Relaxed structures from a DFT study of WO adsorbed on Si-terminated tetragonal WSi2(112)

They can include metastable forms and reference structures, such as a clean host or a free molecule. Learned potentials proposed many of the starting structures, and made any amorphous part.

A slab (OSi60W25), relaxed in rev-vdW-DF2 with the first 48 atoms held:
86
Lattice="12.8777 0 0 -3.2607 9.6582 0 0 0 25" pbc="T T F"
Si 3.079 3.092 6
Si 9.518 3.092 6
Si -0.154 6.311 6
Si 6.285 6.311 6
Si 3.051 9.531 6
Si 9.49 9.531 6
Si 5.51 2.3 6.67
Si 11.949 2.3 6.67
Si 2.276 5.519 6.67
Si 8.715 5.519 6.67
Si -0.957 8.739 6.67
Si 5.482 8.739 6.67
W 1.479 1.485 7.322
W 7.918 1.485 7.322
W 4.685 4.705 7.322
W 11.124 4.705 7.322
W 1.451 7.924 7.322
W 7.89 7.924 7.322
Si 3.887 0.671 7.973
Si 10.326 0.671 7.973
Si 0.654 3.89 7.973
Si 7.093 3.89 7.973
Si 3.86 7.109 7.973
Si 10.299 7.109 7.973
Si 3.085 3.098 8.643
Si 9.524 3.098 8.643
Si -0.148 6.317 8.643
Si 6.29 6.317 8.643
Si 3.057 9.537 8.643
Si 9.496 9.537 8.643
W 5.493 2.283 9.294
W 11.932 2.283 9.294
W 2.26 5.503 9.294
W 8.699 5.503 9.294
W -0.973 8.722 9.294
W 5.465 8.722 9.294
Si 1.462 1.468 9.946
Si 7.901 1.468 9.946
Si 4.668 4.688 9.946
Si 11.107 4.688 9.946
Si 1.435 7.907 9.946
Si 7.874 7.907 9.946
Si 3.893 0.676 10.616
Si 10.332 0.676 10.616
Si 0.66 3.896 10.616
Si 7.099 3.896 10.616
Si 3.866 7.115 10.616
Si 10.304 7.115 10.616
W 3.086 3.093 11.289
W 9.514 3.089 11.313
W -0.161 6.306 11.271
W 6.28 6.322 11.286
W 3.047 9.526 11.253
W 9.494 9.523 11.271
Si 5.499 2.295 11.885
Si 11.939 2.282 11.881
Si 2.271 5.514 11.874
Si 8.69 5.521 11.882
Si -0.963 8.736 11.874
Si 5.481 8.725 11.888
Si 7.898 1.465 12.537
Si 11.116 4.688 12.721
Si 1.422 7.886 12.745
Si 1.459 1.458 12.802
Si 4.681 4.681 12.789
Si 7.869 7.914 12.801
W 3.928 0.687 13.183
W 10.347 0.698 13.192
W 0.678 3.927 13.18
W 7.118 3.906 13.196
W 3.875 7.141 13.178
W 10.332 7.145 13.181
Si 3.078 3.082 13.898
Si -0.164 6.28 13.889
Si 6.299 6.301 13.908
Si 3.02 9.483 13.912
Si 9.486 9.522 13.897
Si 9.48 3.026 14.095
Si 5.63 2.244 14.409
Si 12.013 2.353 14.366
Si 8.922 5.456 14.353
Si 2.347 5.569 14.377
Si -0.791 8.698 14.375
Si 5.451 8.825 14.41
W 7.899 1.443 15.245
O 7.927 1.468 16.972

A slab (OSi60W25), relaxed in rev-vdW-DF2 with the first 48 atoms held:
86
Lattice="12.8777 0 0 -3.2607 9.6582 0 0 0 25" pbc="T T F"
Si 3.079 3.092 6
Si 9.518 3.092 6
Si -0.154 6.311 6
Si 6.285 6.311 6
Si 3.051 9.531 6
Si 9.49 9.531 6
Si 5.51 2.3 6.67
Si 11.949 2.3 6.67
Si 2.276 5.519 6.67
Si 8.715 5.519 6.67
Si -0.957 8.739 6.67
Si 5.482 8.739 6.67
W 1.479 1.485 7.322
W 7.918 1.485 7.322
W 4.685 4.705 7.322
W 11.124 4.705 7.322
W 1.451 7.924 7.322
W 7.89 7.924 7.322
Si 3.887 0.671 7.973
Si 10.326 0.671 7.973
Si 0.654 3.89 7.973
Si 7.093 3.89 7.973
Si 3.86 7.109 7.973
Si 10.299 7.109 7.973
Si 3.085 3.098 8.643
Si 9.524 3.098 8.643
Si -0.148 6.317 8.643
Si 6.29 6.317 8.643
Si 3.057 9.537 8.643
Si 9.496 9.537 8.643
W 5.493 2.283 9.294
W 11.932 2.283 9.294
W 2.26 5.503 9.294
W 8.699 5.503 9.294
W -0.973 8.722 9.294
W 5.465 8.722 9.294
Si 1.462 1.468 9.946
Si 7.901 1.468 9.946
Si 4.668 4.688 9.946
Si 11.107 4.688 9.946
Si 1.435 7.907 9.946
Si 7.874 7.907 9.946
Si 3.893 0.676 10.616
Si 10.332 0.676 10.616
Si 0.66 3.896 10.616
Si 7.099 3.896 10.616
Si 3.866 7.115 10.616
Si 10.304 7.115 10.616
W 3.077 3.086 11.241
W 9.521 3.088 11.269
W -0.147 6.322 11.308
W 6.279 6.303 11.315
W 3.042 9.538 11.274
W 9.484 9.528 11.277
Si 5.52 2.284 11.899
Si 11.937 2.295 11.872
Si 2.271 5.509 11.876
Si 8.703 5.509 11.882
Si -0.953 8.735 11.882
Si 5.46 8.748 11.885
Si 4.665 4.681 12.549
Si 1.434 1.461 12.724
Si 7.878 7.908 12.72
Si 7.883 1.464 12.814
Si 11.085 4.68 12.766
Si 1.435 7.919 12.786
W 3.917 0.714 13.2
W 10.356 0.701 13.184
W 0.664 3.907 13.171
W 7.13 3.915 13.193
W 3.879 7.109 13.184
W 10.317 7.149 13.181
Si 3.006 3.101 13.833
Si 9.5 3.084 13.883
Si -0.23 6.307 13.923
Si 3.059 9.504 13.893
Si 9.442 9.52 13.899
Si 6.268 6.244 14.039
Si 11.986 2.379 14.379
Si 8.796 5.567 14.381
Si 5.635 8.693 14.373
Si -1.044 8.974 14.378
Si 5.391 2.496 14.453
Si 2.115 5.692 14.488
W 4.463 4.787 15.026
O 2.885 5.365 15.991
